Relaxed surfaces of Y6Fe2Ga (Immm)

Miller indices refer to the conventional cell with roughly a = 9.5 Å, b = 9.7 Å, c = 9.9 Å. A slab's termination, or an adsorbate's site, needn't be the most stable one. Unless it was free, the lattice is the bulk crystal's, which may come from another functional.

A (100) slab (16 Fe, 8 Ga and 48 Y atoms), relaxed in r2SCAN:
72
Lattice="9.6354 0 0 0 9.9959 0 0 0 33.8672" pbc="T T F"
Y 4.818 1.784 7.815
Y 4.818 8.212 7.815
Y 2.866 4.998 8.098
Y 6.769 4.998 8.098
Y 1.901 2.137 9.729
Y 7.734 2.137 9.729
Fe 4.818 3.828 9.668
Fe 4.818 6.168 9.668
Y 1.901 7.859 9.729
Y 7.734 7.859 9.729
Fe 3.735 0 9.773
Fe 5.9 0 9.773
Ga 0 4.998 9.83
Ga 0 0 10.329
Y 4.818 1.851 11.721
Y 4.818 8.145 11.721
Y 3.005 4.998 11.783
Y 6.63 4.998 11.783
Y 1.874 0 12.645
Y 7.762 0 12.645
Y 0 3.107 12.555
Y 0 6.889 12.555
Ga 4.818 4.998 14.401
Ga 4.818 0 14.521
Fe 1.125 4.998 14.505
Fe 8.51 4.998 14.505
Fe 0 1.107 14.612
Y 2.868 2.724 14.558
Y 6.767 2.724 14.558
Y 2.868 7.271 14.558
Y 6.767 7.271 14.558
Fe 0 8.889 14.612
Y 0 3.2 16.505
Y 0 6.796 16.505
Y 1.752 0 16.676
Y 7.884 0 16.676
Y 3.066 4.998 17.193
Y 6.569 4.998 17.193
Y 4.818 1.798 17.364
Y 4.818 8.198 17.364
Y 1.95 2.274 19.31
Y 7.685 2.274 19.31
Fe 4.818 3.891 19.256
Ga 0 4.998 19.348
Fe 4.818 6.105 19.256
Y 1.95 7.722 19.31
Y 7.685 7.722 19.31
Fe 3.692 0 19.363
Fe 5.943 0 19.363
Ga 0 0 19.466
Y 2.945 4.998 21.224
Y 6.691 4.998 21.224
Y 4.818 1.891 21.314
Y 4.818 8.105 21.314
Y 1.813 0 22.086
Y 7.822 0 22.086
Y 0 3.147 22.147
Y 0 6.849 22.147
Ga 4.818 4.998 23.54
Ga 4.818 0 24.038
Y 2.917 2.862 24.141
Y 6.719 2.862 24.141
Fe 1.082 4.998 24.096
Fe 8.553 4.998 24.096
Y 2.917 7.134 24.141
Y 6.719 7.134 24.141
Fe 0 1.17 24.199
Fe 0 8.826 24.199
Y 1.952 0 25.769
Y 7.684 0 25.769
Y 0 3.213 26.053
Y 0 6.783 26.053

A (110) slab (16 Fe, 8 Ga and 48 Y atoms), relaxed in r2SCAN:
72
Lattice="9.9959 0 0 0 13.5544 0 0 0 28.8536" pbc="T T F"
Y 0 3.894 8.286
Ga 4.998 12.888 8.29
Ga 0 0.949 8.443
Y 4.998 10.007 8.382
Y 2.956 1.573 8.986
Y 7.04 1.573 8.986
Y 1.908 8.273 9.079
Y 8.088 8.273 9.079
Y 1.878 11.791 9.529
Y 8.118 11.791 9.529
Y 3.201 5.006 9.703
Y 6.795 5.006 9.703
Fe 4.998 2.921 10.441
Fe 0 9.665 10.354
Fe 1.133 3.387 10.793
Fe 8.863 3.387 10.793
Fe 3.855 10.266 10.947
Fe 6.141 10.266 10.947
Y 0 6.092 11
Y 4.998 13.008 11.111
Y 0 0.697 11.328
Y 4.998 7.615 11.268
Fe 0 11.221 11.865
Fe 4.998 4.526 11.97
Y 3.162 2.184 12.431
Y 6.834 2.184 12.431
Y 1.799 8.904 12.42
Y 8.197 8.904 12.42
Y 2.681 5.574 13.114
Y 7.315 5.574 13.114
Y 2.272 12.295 13.084
Y 7.723 12.295 13.084
Y 0 3.245 13.692
Y 4.998 10.045 13.726
Ga 0 0.157 14.449
Ga 4.998 0.171 14.436
Ga 0 6.899 14.417
Ga 4.998 6.913 14.405
Y 0 10.579 15.127
Y 4.998 3.825 15.162
Y 2.317 1.496 15.74
Y 7.679 1.496 15.74
Y 2.725 8.33 15.77
Y 7.271 8.33 15.77
Y 1.836 4.886 16.423
Y 8.16 4.886 16.423
Y 3.199 11.721 16.433
Y 6.797 11.721 16.433
Fe 0 2.544 16.883
Fe 4.998 9.403 16.988
Y 4.998 6.373 17.526
Y 0 13.009 17.585
Y 0 7.616 17.743
Y 4.998 0.978 17.854
Fe 1.143 10.358 17.906
Fe 8.853 10.358 17.906
Fe 3.865 3.683 18.062
Fe 6.131 3.683 18.062
Fe 0 4.148 18.413
Fe 4.998 10.959 18.499
Y 1.797 2.064 19.151
Y 8.199 2.064 19.151
Y 3.12 8.833 19.325
Y 6.876 8.833 19.325
Y 3.09 12.35 19.774
Y 6.906 12.35 19.774
Y 2.042 5.496 19.868
Y 7.954 5.496 19.868
Ga 4.998 6.121 20.41
Y 0 10.616 20.471
Y 4.998 3.176 20.568
Ga 0 7.735 20.564

A (010) slab (16 Fe, 8 Ga and 48 Y atoms), relaxed in r2SCAN:
72
Lattice="9.5331 0 0 0 9.9959 0 0 0 35.5201" pbc="T T F"
Y 4.767 2.983 7.856
Y 4.767 7.012 7.856
Y 2.66 0 8.825
Y 6.873 0 8.825
Fe 4.767 4.998 9.668
Fe 4.767 1.173 10.271
Fe 4.767 8.823 10.271
Ga 0 0 10.476
Y 2.635 3.226 10.512
Y 6.898 3.226 10.512
Y 2.635 6.77 10.512
Y 6.898 6.77 10.512
Ga 0 4.998 11.329
Fe 4.767 4.998 11.834
Y 2.77 0 12.262
Y 6.763 0 12.262
Y 0 2.167 12.553
Y 0 7.829 12.553
Y 4.767 2.704 13.369
Y 4.767 7.292 13.369
Y 2.091 4.998 13.582
Y 7.442 4.998 13.582
Fe 0 0 14.364
Ga 4.767 0 15.276
Ga 4.767 4.998 15.331
Y 1.974 1.802 15.372
Y 7.559 1.802 15.372
Fe 0 3.882 15.372
Fe 0 6.114 15.372
Y 1.974 8.194 15.372
Y 7.559 8.194 15.372
Fe 0 0 16.613
Y 2.152 4.998 17.083
Y 7.381 4.998 17.083
Y 4.767 2.624 17.271
Y 4.767 7.372 17.271
Y 0 2.374 18.25
Y 0 7.622 18.25
Y 2.615 0 18.438
Y 6.918 0 18.438
Fe 4.767 4.998 18.909
Fe 4.767 1.116 20.149
Y 2.793 3.196 20.149
Y 6.741 3.196 20.149
Y 2.793 6.8 20.149
Y 6.741 6.8 20.149
Fe 4.767 8.88 20.149
Ga 0 0 20.19
Ga 0 4.998 20.245
Fe 4.767 4.998 21.158
Y 2.676 0 21.939
Y 6.857 0 21.939
Y 0 2.294 22.152
Y 0 7.702 22.152
Y 4.767 2.831 22.968
Y 4.767 7.165 22.968
Y 1.997 4.998 23.259
Y 7.536 4.998 23.259
Fe 0 0 23.687
Ga 4.767 0 24.193
Y 2.132 1.772 25.009
Y 7.401 1.772 25.009
Ga 4.767 4.998 25.045
Y 2.132 8.224 25.009
Y 7.401 8.224 25.009
Fe 0 3.825 25.25
Fe 0 6.171 25.25
Fe 0 0 25.853
Y 2.107 4.998 26.696
Y 7.426 4.998 26.696
Y 0 2.015 27.665
Y 0 7.981 27.665

A (011) slab (16 Fe, 8 Ga and 48 Y atoms), relaxed in r2SCAN with the first 28 atoms held:
72
Lattice="9.5331 0 0 0 13.8838 0 0 0 28.231" pbc="T T F"
Fe 4.767 4.911 11.549
Fe 0 11.853 11.549
Y 0 0.867 11.945
Y 4.767 7.809 11.945
Ga 0 4.108 12.382
Ga 4.767 11.05 12.382
Y 4.767 0.407 12.819
Y 0 7.349 12.819
Fe 4.767 3.305 13.214
Fe 0 10.247 13.214
Y 2.83 5.417 13.644
Y 6.703 5.417 13.644
Y 1.936 12.359 13.644
Y 7.597 12.359 13.644
Y 2.134 1.982 14.587
Y 7.399 1.982 14.587
Y 2.633 8.924 14.587
Y 6.9 8.924 14.587
Fe 4.767 6.919 15.091
Fe 0 13.861 15.091
Y 0 4.664 15.604
Y 4.767 11.606 15.604
Ga 4.767 0.765 15.85
Ga 0 7.706 15.85
Y 4.767 3.807 16.097
Y 0 10.749 16.097
Fe 0 1.552 16.609
Fe 4.767 8.494 16.609
Y 2.694 1.579 7.727
Y 6.839 1.579 7.727
Y 2.072 8.521 7.727
Y 7.461 8.521 7.727
Fe 0 6.492 8.262
Fe 4.767 13.434 8.262
Y 4.767 4.476 8.672
Y 0 11.418 8.672
Ga 0 0.675 8.92
Ga 4.767 7.617 8.92
Y 0 3.633 9.227
Y 4.767 10.575 9.227
Fe 4.767 1.377 9.518
Fe 0 8.319 9.518
Y 2.117 6.232 10.239
Y 7.416 6.232 10.239
Y 2.65 13.174 10.239
Y 6.883 13.174 10.239
Y 2.84 2.791 11.089
Y 6.693 2.791 11.089
Y 1.926 9.733 11.089
Y 7.607 9.733 11.089
Y 2.718 6.505 17.155
Y 6.815 6.505 17.155
Y 2.048 13.447 17.155
Y 7.485 13.447 17.155
Y 2.097 3.009 17.871
Y 7.436 3.009 17.871
Y 2.669 9.951 17.871
Y 6.864 9.951 17.871
Fe 0 6.162 18.049
Fe 4.767 13.104 18.049
Fe 0 4.079 18.976
Ga 4.767 4.703 19.047
Fe 4.767 11.021 18.976
Ga 0 11.645 19.047
Y 4.767 1.512 19.516
Y 0 8.454 19.516
Y 0 1.101 19.687
Y 4.767 8.043 19.687
Y 1.849 5.319 20.316
Y 7.684 5.319 20.316
Y 2.918 12.26 20.316
Y 6.615 12.26 20.316
